Relaxed structures from a DFT study of the bcc Mo(110) / Lu-terminated C15 Al2Lu(111) junction

They can include metastable forms and reference structures, such as a clean host or a free molecule. Learned potentials proposed many of the starting structures, and made any amorphous part.

The stack (Al36Lu24Mo69), relaxed in r2SCAN under constraints:
129
Lattice="5.4523 0 0 -0.4548 18.4391 0 0 0 35" pbc="T T F"
Mo 0.941 1.317 6.5
Mo 3.667 1.317 6.5
Mo 0.097 3.951 6.5
Mo 2.823 3.951 6.5
Mo 1.98 6.585 6.5
Mo 4.706 6.585 6.5
Mo 1.136 9.22 6.5
Mo 3.862 9.22 6.5
Mo 0.292 11.854 6.5
Mo 3.018 11.854 6.5
Mo 2.174 14.488 6.5
Mo 4.9 14.488 6.5
Mo 1.33 17.122 6.5
Mo 4.056 17.122 6.5
Mo 0 0 8.71
Mo 2.726 0 8.71
Mo 1.882 2.634 8.71
Mo 4.608 2.634 8.71
Mo 1.038 5.268 8.71
Mo 3.765 5.268 8.71
Mo 0.195 7.902 8.71
Mo 2.921 7.902 8.71
Mo 2.077 10.537 8.71
Mo 4.803 10.537 8.71
Mo 1.233 13.171 8.71
Mo 3.959 13.171 8.71
Mo 0.389 15.805 8.71
Mo 3.115 15.805 8.71
Mo 0.955 1.324 10.945
Mo 0.105 3.95 10.948
Mo 1.988 6.556 10.944
Mo 4.703 6.566 10.936
Mo 1.127 9.21 10.912
Mo 3.856 9.202 10.899
Mo 0.288 11.854 10.893
Mo 3.011 11.853 10.909
Mo 2.164 14.498 10.912
Mo 4.893 14.498 10.903
Mo 1.336 17.139 10.914
Mo 4.066 17.131 10.918
Mo 3.673 1.337 10.95
Mo 2.829 3.945 10.959
Mo 0.197 7.904 13.092
Mo 2.91 7.903 13.097
Mo 2.08 10.55 13.084
Mo 4.789 10.535 13.102
Mo 1.197 13.176 13.09
Mo 3.926 13.154 13.094
Mo 0.381 15.828 13.121
Mo 3.094 15.797 13.092
Mo -0.44 18.431 13.119
Mo 2.313 18.414 13.129
Mo 4.644 2.611 13.195
Mo 1.882 2.653 13.211
Mo 1.034 5.29 13.189
Mo 3.809 5.254 13.223
Mo 3.921 9.287 15.218
Mo 0.244 11.778 15.233
Mo 4.793 14.554 15.238
Mo 1.112 1.2 15.31
Mo 3.791 1.358 15.349
Mo 2.873 3.99 15.299
Mo 1.886 6.656 15.323
Mo 1.152 9.217 15.27
Mo 3.013 11.885 15.292
Mo 2.052 14.367 15.269
Mo 1.304 17.057 15.29
Mo 4.626 6.72 15.365
Mo 4.038 17.052 15.376
Lu 0.153 3.989 16.13
Al 3.09 5.58 17.51
Al 0.009 10.258 17.548
Lu 2.833 8.591 17.564
Lu 0.192 13.359 17.553
Al 2.947 15.115 17.567
Lu 2.48 18.121 17.587
Al 0.094 1.009 17.682
Lu 2.868 2.667 18.168
Lu 0.217 7.137 18.199
Lu 2.807 11.792 18.308
Lu -0.008 16.412 18.308
Al 0.251 2.603 19.986
Al 1.602 4.879 19.995
Al 4.312 4.875 19.973
Al 4.235 9.482 20.03
Al 4.119 14.13 20.041
Al 2.698 16.423 20.048
Al 1.643 0.313 20.122
Al 4.429 0.302 20.079
Al 2.926 7.126 20.074
Al 1.476 9.488 20.054
Al 0.083 11.777 20.05
Al 1.428 14.127 20.111
Lu 3.003 2.602 21.641
Lu 0.188 7.161 21.643
Lu 2.808 11.792 21.668
Lu -0.032 16.41 21.708
Al 0.25 4.107 22.232
Al 2.873 8.715 22.26
Al 0.043 13.334 22.268
Al 2.636 17.967 22.279
Lu 0.318 1.048 22.828
Lu 2.942 5.664 22.825
Lu 0.104 10.253 22.798
Lu 2.725 14.884 22.816
Al 3.065 1.038 24.503
Al 1.645 3.343 24.503
Al 4.371 3.343 24.503
Al 0.225 5.648 24.503
Al 1.531 7.953 24.503
Al 4.257 7.953 24.503
Al 2.837 10.258 24.503
Al 1.417 12.563 24.503
Al 4.143 12.563 24.503
Al -0.003 14.868 24.503
Al 1.304 17.172 24.503
Al 4.03 17.172 24.503
Lu 0.346 1.033 26.178
Lu 2.958 5.643 26.178
Lu 0.119 10.252 26.178
Lu 2.731 14.862 26.178
Al 3.031 2.571 26.74
Al 0.192 7.181 26.74
Al 2.804 11.79 26.74
Al -0.036 16.4 26.74
Lu 0.265 4.109 27.303
Lu 2.877 8.719 27.303
Lu 0.037 13.329 27.303
Lu 2.65 17.938 27.303

The stack (Al36Lu24Mo69), relaxed in r2SCAN under constraints:
129
Lattice="5.4523 0 0 -0.4548 18.4391 0 0 0 35" pbc="T T F"
Mo 0.941 1.317 6.5
Mo 3.667 1.317 6.5
Mo 0.097 3.951 6.5
Mo 2.823 3.951 6.5
Mo 1.98 6.585 6.5
Mo 4.706 6.585 6.5
Mo 1.136 9.22 6.5
Mo 3.862 9.22 6.5
Mo 0.292 11.854 6.5
Mo 3.018 11.854 6.5
Mo 2.174 14.488 6.5
Mo 4.9 14.488 6.5
Mo 1.33 17.122 6.5
Mo 4.056 17.122 6.5
Mo 0 0 8.71
Mo 2.726 0 8.71
Mo 1.882 2.634 8.71
Mo 4.608 2.634 8.71
Mo 1.038 5.268 8.71
Mo 3.765 5.268 8.71
Mo 0.195 7.902 8.71
Mo 2.921 7.902 8.71
Mo 2.077 10.537 8.71
Mo 4.803 10.537 8.71
Mo 1.233 13.171 8.71
Mo 3.959 13.171 8.71
Mo 0.389 15.805 8.71
Mo 3.115 15.805 8.71
Mo 0.95 1.326 10.918
Mo 3.672 1.334 10.915
Mo 0.102 3.97 10.95
Mo 2.838 3.957 10.944
Mo 1.987 6.583 10.947
Mo 1.134 9.2 10.935
Mo 3.87 9.19 10.943
Mo 0.286 11.836 10.899
Mo 3.01 11.844 10.912
Mo 2.171 14.489 10.893
Mo 4.893 14.488 10.909
Mo 1.322 17.132 10.904
Mo 4.045 17.133 10.913
Mo 4.711 6.579 10.957
Mo 2.717 0.024 13.124
Mo 1.897 2.627 13.118
Mo 4.653 2.608 13.129
Mo 2.08 10.538 13.091
Mo 4.793 10.537 13.096
Mo 1.219 13.169 13.101
Mo 3.963 13.184 13.084
Mo 0.356 15.789 13.095
Mo 3.079 15.811 13.091
Mo 4.976 18.43 13.092
Mo 1.075 5.246 13.191
Mo 3.766 5.286 13.209
Mo 0.24 7.888 13.222
Mo 2.916 7.925 13.188
Mo 0.348 11.919 15.218
Mo 2.125 14.409 15.231
Mo 1.22 17.191 15.241
Mo 3.637 1.253 15.288
Mo 2.998 3.843 15.304
Mo 0.218 3.989 15.348
Mo 4.753 6.621 15.294
Mo 3.766 9.287 15.321
Mo 3.032 11.849 15.269
Mo 4.893 14.518 15.291
Mo 3.93 17.001 15.27
Mo 0.931 1.256 15.386
Mo 1.052 9.351 15.364
Lu 2.033 6.621 16.137
Al 4.966 8.204 17.51
Al 1.887 12.88 17.547
Lu 4.806 2.3 17.59
Lu 4.711 11.212 17.562
Lu 2.066 15.979 17.553
Al 4.825 17.733 17.573
Al 1.965 3.6 17.663
Lu 4.745 5.285 18.156
Lu 2.095 9.759 18.199
Lu 2.327 0.583 18.311
Lu 4.68 14.409 18.306
Al 5.03 0.599 20.048
Al 2.128 5.217 19.981
Al 0.738 7.49 19.967
Al 3.478 7.494 19.988
Al 0.659 12.099 20.031
Al 1.959 14.393 20.049
Al 0.543 16.746 20.042
Al 0.854 2.916 20.076
Al 3.518 2.927 20.122
Al 4.802 9.742 20.07
Al 3.352 12.105 20.053
Al 3.305 16.743 20.112
Lu 4.879 5.218 21.635
Lu 2.064 9.776 21.641
Lu 2.3 0.587 21.709
Lu 4.684 14.408 21.667
Al 2.126 6.722 22.227
Al 4.968 2.145 22.278
Al 4.749 11.331 22.259
Al 1.919 15.95 22.267
Lu 2.194 3.664 22.826
Lu 4.818 8.28 22.822
Lu 1.98 12.869 22.797
Lu 4.602 17.501 22.815
Al 0.909 1.35 24.502
Al 3.635 1.35 24.502
Al 4.941 3.654 24.502
Al 0.795 5.959 24.502
Al 3.521 5.959 24.502
Al 2.101 8.264 24.502
Al 0.681 10.569 24.502
Al 3.407 10.569 24.502
Al 4.714 12.874 24.502
Al 0.567 15.179 24.502
Al 3.294 15.179 24.502
Al 1.874 17.484 24.502
Lu 2.222 3.649 26.176
Lu 4.835 8.259 26.176
Lu 1.995 12.869 26.176
Lu 4.607 17.478 26.176
Al 2.295 0.577 26.739
Al 4.908 5.187 26.739
Al 2.068 9.797 26.739
Al 4.68 14.407 26.739
Lu 4.981 2.115 27.301
Lu 2.141 6.725 27.301
Lu 4.754 11.335 27.301
Lu 1.914 15.945 27.301

The stack (Al36Lu24Mo70), relaxed in r2SCAN under constraints:
130
Lattice="5.4523 0 0 -0.4548 18.4391 0 0 0 35" pbc="T T F"
Mo 0.941 1.317 6.5
Mo 3.667 1.317 6.5
Mo 0.097 3.951 6.5
Mo 2.823 3.951 6.5
Mo 1.98 6.585 6.5
Mo 4.706 6.585 6.5
Mo 1.136 9.22 6.5
Mo 3.862 9.22 6.5
Mo 0.292 11.854 6.5
Mo 3.018 11.854 6.5
Mo 2.174 14.488 6.5
Mo 4.9 14.488 6.5
Mo 1.33 17.122 6.5
Mo 4.056 17.122 6.5
Mo 0 0 8.71
Mo 2.726 0 8.71
Mo 1.882 2.634 8.71
Mo 4.608 2.634 8.71
Mo 1.038 5.268 8.71
Mo 3.765 5.268 8.71
Mo 0.195 7.902 8.71
Mo 2.921 7.902 8.71
Mo 2.077 10.537 8.71
Mo 4.803 10.537 8.71
Mo 1.233 13.171 8.71
Mo 3.959 13.171 8.71
Mo 0.389 15.805 8.71
Mo 3.115 15.805 8.71
Mo 3.658 1.328 10.941
Mo 0.089 3.947 10.936
Mo 2.81 3.943 10.931
Mo 1.977 6.574 10.914
Mo 4.696 6.582 10.918
Mo 1.143 9.211 10.902
Mo 3.871 9.217 10.907
Mo 0.296 11.861 10.913
Mo 3.025 11.854 10.91
Mo 2.183 14.493 10.929
Mo 4.907 14.501 10.911
Mo 1.334 17.119 10.925
Mo 4.051 17.131 10.946
Mo 0.937 1.316 10.951
Mo 0.014 -0.001 13.142
Mo 1.003 5.265 13.118
Mo 3.741 5.277 13.122
Mo 0.217 7.913 13.095
Mo 2.916 7.917 13.103
Mo 2.086 10.516 13.089
Mo 4.857 10.513 13.103
Mo 1.22 13.19 13.111
Mo 3.991 13.186 13.12
Mo 0.403 15.789 13.143
Mo 3.13 15.789 13.139
Mo 1.834 2.65 13.205
Mo 4.575 2.652 13.167
Mo 2.251 18.431 13.181
Mo 3.022 11.888 15.063
Mo 3.612 1.195 15.236
Mo 4.645 6.605 15.251
Mo 2.038 6.668 15.26
Mo 3.978 9.245 15.276
Mo 0.304 11.76 15.346
Mo 4.13 17.039 15.333
Mo 1.389 17.16 15.307
Mo 0.939 1.41 15.436
Mo -0.069 4.029 15.397
Mo 2.71 4.04 15.396
Mo 1.242 9.233 15.406
Mo 2.12 14.403 15.394
Mo 4.862 14.398 15.37
Al 3.197 8.161 17.539
Lu 3.758 2.297 17.629
Lu 0.617 6.686 17.616
Lu 3.276 11.307 17.559
Al 0.634 13.029 17.64
Lu 0.425 15.983 17.609
Al 1.047 3.546 17.728
Al 3.042 17.655 17.671
Lu 3.469 5.245 18.328
Lu 0.87 0.563 18.408
Lu 0.512 9.859 18.35
Lu 3.255 14.502 18.369
Al 3.599 0.605 20.126
Al 2.055 7.517 20.101
Al 4.743 7.515 20.149
Al 3.339 9.806 20.125
Al 1.915 12.155 20.117
Al 4.662 12.156 20.123
Al 0.525 14.429 20.147
Al 1.844 16.754 20.149
Al 2.204 2.909 20.163
Al 4.966 2.912 20.218
Al 0.787 5.184 20.172
Al 4.532 16.76 20.184
Lu 0.633 9.821 21.746
Lu 0.879 0.592 21.8
Lu 3.506 5.21 21.792
Lu 3.25 14.433 21.782
Al 3.321 11.359 22.342
Al 3.573 2.135 22.376
Al 0.719 6.754 22.354
Al 0.491 15.972 22.369
Lu 0.807 3.682 22.921
Lu 3.395 8.291 22.898
Lu 0.555 12.903 22.9
Lu 3.174 17.508 22.92
Al 2.22 1.367 24.605
Al 4.947 1.367 24.605
Al 3.527 3.672 24.605
Al 2.107 5.977 24.605
Al 4.833 5.977 24.605
Al 0.687 8.282 24.605
Al 1.993 10.587 24.605
Al 4.719 10.587 24.605
Al 3.299 12.891 24.605
Al 1.879 15.196 24.605
Al 4.605 15.196 24.605
Al 0.459 17.501 24.605
Lu 0.808 3.666 26.28
Lu 3.42 8.276 26.28
Lu 0.581 12.886 26.28
Lu 3.193 17.496 26.28
Al 0.881 0.595 26.842
Al 3.494 5.205 26.842
Al 0.654 9.814 26.842
Al 3.266 14.424 26.842
Lu 3.567 2.133 27.405
Lu 0.727 6.743 27.405
Lu 3.339 11.352 27.405
Lu 0.499 15.962 27.405

The stack (Al36Lu24Mo68), relaxed in r2SCAN under constraints:
128
Lattice="5.4523 0 0 -0.4548 18.4391 0 0 0 35" pbc="T T F"
Mo 0.941 1.317 6.5
Mo 3.667 1.317 6.5
Mo 0.097 3.951 6.5
Mo 2.823 3.951 6.5
Mo 1.98 6.585 6.5
Mo 4.706 6.585 6.5
Mo 1.136 9.22 6.5
Mo 3.862 9.22 6.5
Mo 0.292 11.854 6.5
Mo 3.018 11.854 6.5
Mo 2.174 14.488 6.5
Mo 4.9 14.488 6.5
Mo 1.33 17.122 6.5
Mo 4.056 17.122 6.5
Mo 0 0 8.71
Mo 2.726 0 8.71
Mo 1.882 2.634 8.71
Mo 4.608 2.634 8.71
Mo 1.038 5.268 8.71
Mo 3.765 5.268 8.71
Mo 0.195 7.902 8.71
Mo 2.921 7.902 8.71
Mo 2.077 10.537 8.71
Mo 4.803 10.537 8.71
Mo 1.233 13.171 8.71
Mo 3.959 13.171 8.71
Mo 0.389 15.805 8.71
Mo 3.115 15.805 8.71
Mo 0.961 1.311 10.948
Mo 3.69 1.324 10.921
Mo 2.82 3.949 10.93
Mo 1.958 6.582 10.912
Mo 4.69 6.586 10.923
Mo 1.112 9.213 10.916
Mo 3.848 9.199 10.92
Mo 0.275 11.849 10.897
Mo 3.005 11.855 10.9
Mo 2.187 14.491 10.905
Mo 4.914 14.494 10.906
Mo 1.349 17.137 10.938
Mo 4.081 17.127 10.937
Mo 0.103 3.947 10.96
Mo 3.707 5.297 13.112
Mo 2.029 10.531 13.065
Mo 4.738 10.532 13.077
Mo 1.22 13.152 13.083
Mo 3.965 13.187 13.085
Mo 0.445 15.774 13.111
Mo 3.158 15.783 13.105
Mo 0.03 0.022 13.181
Mo 1.954 2.607 13.174
Mo 4.631 2.634 13.151
Mo 1.016 5.304 13.154
Mo 0.16 7.893 13.181
Mo 2.846 7.927 13.153
Mo 2.345 18.415 13.175
Mo 0.085 4.034 15.221
Mo 2.863 4.069 15.232
Mo 4.513 6.547 15.225
Mo 0.214 11.768 15.218
Mo 2.894 11.831 15.244
Mo 1.108 1.427 15.297
Mo 0.88 9.216 15.335
Mo 3.59 9.17 15.288
Mo 2.194 14.371 15.284
Mo 4.951 14.434 15.311
Mo 4.267 16.958 15.305
Mo 1.527 17.246 15.274
Lu 3.856 1.385 16.039
Lu 1.72 6.534 16.603
Al 1.553 3.223 17.422
Al 4.463 7.942 17.503
Lu 4.241 10.982 17.527
Al 1.307 12.741 17.458
Lu 0.929 15.72 17.522
Al 3.553 17.172 17.751
Lu 4.275 4.806 17.997
Lu 1.297 0.305 18.178
Lu 1.541 9.586 18.208
Lu 3.824 14.097 18.23
Al 1.503 4.861 19.785
Al 2.866 7.146 19.803
Al 0.14 7.167 19.844
Al 4.193 0.307 19.928
Al 0.141 2.601 19.908
Al 2.832 2.581 19.877
Al 4.16 9.428 19.99
Al -0.006 11.801 20.036
Al 2.682 11.817 19.99
Al 1.202 14.093 19.989
Al 2.441 16.43 20.027
Al -0.326 16.436 20.063
Lu 4.206 4.87 21.488
Lu 1.518 0.307 21.57
Lu 1.398 9.456 21.57
Lu 3.954 14.086 21.62
Al 4.231 1.832 22.144
Al 1.468 6.388 22.092
Al 4.056 11.007 22.187
Al 1.155 15.647 22.201
Lu 1.492 3.36 22.723
Lu 4.138 7.933 22.704
Lu 1.271 12.558 22.734
Lu 3.838 17.187 22.744
Al 0.195 1.032 24.406
Al 2.921 1.032 24.406
Al 4.227 3.337 24.406
Al 0.081 5.642 24.406
Al 2.807 5.642 24.406
Al 1.387 7.947 24.406
Al -0.033 10.252 24.406
Al 2.693 10.252 24.406
Al 4 12.556 24.406
Al -0.147 14.861 24.406
Al 2.58 14.861 24.406
Al 1.16 17.166 24.406
Lu 1.508 3.331 26.08
Lu 4.121 7.941 26.08
Lu 1.281 12.551 26.08
Lu 3.893 17.161 26.08
Al 1.581 0.26 26.643
Al 4.194 4.87 26.643
Al 1.354 9.479 26.643
Al 3.966 14.089 26.643
Lu 4.267 1.798 27.205
Lu 1.427 6.408 27.205
Lu 4.04 11.017 27.205
Lu 1.2 15.627 27.205

The stack (Al36Lu24Mo67), relaxed in r2SCAN under constraints:
127
Lattice="5.4523 0 0 -0.4548 18.4391 0 0 0 35" pbc="T T F"
Mo 0.941 1.317 6.5
Mo 3.667 1.317 6.5
Mo 0.097 3.951 6.5
Mo 2.823 3.951 6.5
Mo 1.98 6.585 6.5
Mo 4.706 6.585 6.5
Mo 1.136 9.22 6.5
Mo 3.862 9.22 6.5
Mo 0.292 11.854 6.5
Mo 3.018 11.854 6.5
Mo 2.174 14.488 6.5
Mo 4.9 14.488 6.5
Mo 1.33 17.122 6.5
Mo 4.056 17.122 6.5
Mo 0 0 8.71
Mo 2.726 0 8.71
Mo 1.882 2.634 8.71
Mo 4.608 2.634 8.71
Mo 1.038 5.268 8.71
Mo 3.765 5.268 8.71
Mo 0.195 7.902 8.71
Mo 2.921 7.902 8.71
Mo 2.077 10.537 8.71
Mo 4.803 10.537 8.71
Mo 1.233 13.171 8.71
Mo 3.959 13.171 8.71
Mo 0.389 15.805 8.71
Mo 3.115 15.805 8.71
Mo 0.961 1.308 10.948
Mo 3.68 1.314 10.945
Mo 0.085 3.951 10.944
Mo 2.807 3.956 10.948
Mo 1.956 6.59 10.941
Mo 4.684 6.582 10.913
Mo 1.127 9.209 10.919
Mo 3.826 9.216 10.907
Mo 0.306 11.864 10.87
Mo 3.009 11.85 10.876
Mo 2.185 14.497 10.915
Mo 4.934 14.487 10.901
Mo 1.348 17.123 10.933
Mo 4.075 17.118 10.911
Mo 4.786 10.562 12.974
Mo 3.993 13.167 13.003
Mo 1.892 2.628 13.13
Mo 4.612 2.635 13.133
Mo 0.07 7.913 13.146
Mo 2.045 10.62 13.131
Mo 1.269 13.104 13.128
Mo 0.439 15.809 13.119
Mo 3.219 15.795 13.132
Mo 0.027 0 13.181
Mo 0.967 5.294 13.166
Mo 3.723 5.27 13.176
Mo 2.85 7.882 13.153
Mo 2.352 18.415 13.175
Mo 1.859 6.734 15.216
Mo 0.671 9.335 15.17
Mo 3.431 9.406 15.238
Mo -0.189 14.334 15.215
Mo 2.482 14.435 15.215
Mo 1.409 16.935 15.17
Mo 0.851 1.192 15.273
Mo 0.159 3.967 15.269
Mo 2.875 4.079 15.278
Mo 4.319 11.827 15.287
Mo 3.598 1.284 15.359
Lu 4.174 16.887 16.309
Lu 4.55 6.887 16.355
Lu 1.599 11.856 16.678
Lu 1.797 2.678 17.45
Al 1.876 8.569 17.37
Al 4.135 13.467 17.407
Al 1.558 18.224 17.433
Al 4.435 4.106 17.603
Lu 4.438 10.254 17.949
Lu 1.434 15.115 17.933
Lu 1.726 5.652 18.078
Lu 4.642 1.133 18.241
Al 0.379 8.015 19.742
Al 1.667 10.306 19.667
Al 0.199 12.641 19.691
Al 2.933 12.641 19.679
Al 4.24 14.943 19.739
Al 4.485 5.736 19.768
Al 3.08 8.022 19.766
Al 0.114 17.257 19.776
Al 2.833 17.255 19.77
Al 1.885 1.085 19.907
Al 0.421 3.436 19.95
Al 3.197 3.43 19.933
Lu 1.769 5.74 21.442
Lu 4.386 10.327 21.359
Lu 1.523 14.938 21.357
Lu 4.605 1.083 21.495
Al 1.607 11.867 21.946
Al 4.464 7.273 21.99
Al 4.221 16.449 21.99
Al 1.836 2.652 22.078
Lu 4.29 13.39 22.549
Lu 4.52 4.191 22.608
Lu 1.69 8.818 22.562
Lu 1.452 18.006 22.599
Al 0.498 1.873 24.25
Al 3.224 1.873 24.25
Al 1.804 4.178 24.25
Al 0.384 6.483 24.25
Al 3.11 6.483 24.25
Al 4.416 8.788 24.25
Al 0.27 11.093 24.25
Al 2.996 11.093 24.25
Al 1.576 13.398 24.25
Al 0.156 15.703 24.25
Al 2.883 15.703 24.25
Al 4.189 18.007 24.25
Lu 4.537 4.173 25.924
Lu 1.698 8.782 25.924
Lu 4.31 13.392 25.924
Lu 1.47 18.002 25.924
Al 4.611 1.101 26.487
Al 1.771 5.711 26.487
Al 4.383 10.32 26.487
Al 1.543 14.93 26.487
Lu 1.844 2.639 27.049
Lu 4.456 7.249 27.049
Lu 1.616 11.859 27.049
Lu 4.229 16.468 27.049

One of the parted halves (Mo70), relaxed in r2SCAN with the first 28 atoms held:
70
Lattice="5.4523 0 0 -0.4548 18.4391 0 0 0 35" pbc="T T F"
Mo 0.941 1.317 6.5
Mo 3.667 1.317 6.5
Mo 0.097 3.951 6.5
Mo 2.823 3.951 6.5
Mo 1.98 6.585 6.5
Mo 4.706 6.585 6.5
Mo 1.136 9.22 6.5
Mo 3.862 9.22 6.5
Mo 0.292 11.854 6.5
Mo 3.018 11.854 6.5
Mo 2.174 14.488 6.5
Mo 4.9 14.488 6.5
Mo 1.33 17.122 6.5
Mo 4.056 17.122 6.5
Mo 0 0 8.71
Mo 2.726 0 8.71
Mo 1.882 2.634 8.71
Mo 4.608 2.634 8.71
Mo 1.038 5.268 8.71
Mo 3.765 5.268 8.71
Mo 0.195 7.902 8.71
Mo 2.921 7.902 8.71
Mo 2.077 10.537 8.71
Mo 4.803 10.537 8.71
Mo 1.233 13.171 8.71
Mo 3.959 13.171 8.71
Mo 0.389 15.805 8.71
Mo 3.115 15.805 8.71
Mo 0.941 1.317 10.924
Mo 3.667 1.317 10.924
Mo 0.097 3.951 10.924
Mo 2.823 3.951 10.924
Mo 1.98 6.586 10.924
Mo 4.705 6.585 10.924
Mo 1.135 9.219 10.924
Mo 3.862 9.22 10.924
Mo 0.292 11.854 10.924
Mo 3.018 11.853 10.924
Mo 2.174 14.488 10.924
Mo 4.9 14.488 10.924
Mo 1.33 17.122 10.924
Mo 4.056 17.122 10.924
Mo 1.882 2.634 13.15
Mo 0 0 13.15
Mo 2.726 0 13.15
Mo 4.608 2.634 13.15
Mo 1.038 5.268 13.151
Mo 3.765 5.268 13.15
Mo 0.195 7.903 13.15
Mo 2.92 7.902 13.15
Mo 2.077 10.537 13.151
Mo 4.803 10.536 13.15
Mo 1.233 13.171 13.15
Mo 3.959 13.171 13.15
Mo 0.389 15.805 13.15
Mo 3.115 15.805 13.15
Mo 0.941 1.317 15.246
Mo 3.667 1.316 15.246
Mo 0.097 3.95 15.246
Mo 2.823 3.951 15.246
Mo 1.98 6.585 15.246
Mo 4.705 6.585 15.246
Mo 1.135 9.219 15.246
Mo 3.862 9.219 15.247
Mo 0.292 11.853 15.246
Mo 3.019 11.853 15.246
Mo 2.173 14.487 15.246
Mo 4.9 14.487 15.247
Mo 1.331 17.122 15.246
Mo 4.056 17.122 15.246

One of the parted halves (Al36Lu24), relaxed in r2SCAN with the first 24 atoms held:
60
Lattice="5.4523 0 0 -0.4548 18.4391 0 0 0 35" pbc="T T F"
Al 0.909 1.35 24.502
Al 3.635 1.35 24.502
Al 4.941 3.654 24.502
Al 0.795 5.959 24.502
Al 3.521 5.959 24.502
Al 2.101 8.264 24.502
Al 0.681 10.569 24.502
Al 3.407 10.569 24.502
Al 4.714 12.874 24.502
Al 0.567 15.179 24.502
Al 3.294 15.179 24.502
Al 1.874 17.484 24.502
Lu 2.222 3.649 26.176
Lu 4.835 8.259 26.176
Lu 1.995 12.869 26.176
Lu 4.607 17.478 26.176
Al 2.295 0.577 26.739
Al 4.908 5.187 26.739
Al 2.068 9.797 26.739
Al 4.68 14.407 26.739
Lu 4.981 2.115 27.301
Lu 2.141 6.725 27.301
Lu 4.754 11.335 27.301
Lu 1.914 15.945 27.301
Lu 4.961 2.132 17.327
Lu 2.12 6.741 17.33
Lu 4.733 11.35 17.328
Lu 1.896 15.959 17.33
Al 2.198 3.668 17.599
Al 4.809 8.275 17.6
Al 1.971 12.886 17.6
Al 4.585 17.496 17.599
Lu 2.271 0.601 18.409
Lu 4.88 5.211 18.411
Lu 2.041 9.821 18.41
Lu 4.656 14.431 18.41
Al 5.01 0.581 20.002
Al 0.87 2.897 20.005
Al 3.58 2.899 20.015
Al 2.169 5.19 20.004
Al 0.74 7.508 20.016
Al 3.483 7.507 20.007
Al 4.782 9.8 20.003
Al 0.644 12.116 20.006
Al 3.354 12.118 20.015
Al 1.945 14.409 20.004
Al 0.514 16.728 20.015
Al 3.257 16.726 20.006
Lu 2.292 0.58 21.702
Lu 4.904 5.19 21.704
Lu 2.065 9.8 21.703
Lu 4.679 14.409 21.704
Al 4.975 2.121 22.256
Al 2.135 6.731 22.257
Al 4.748 11.341 22.257
Al 1.908 15.951 22.256
Lu 2.205 3.662 22.822
Lu 4.817 8.272 22.822
Lu 1.978 12.882 22.822
Lu 4.59 17.492 22.821
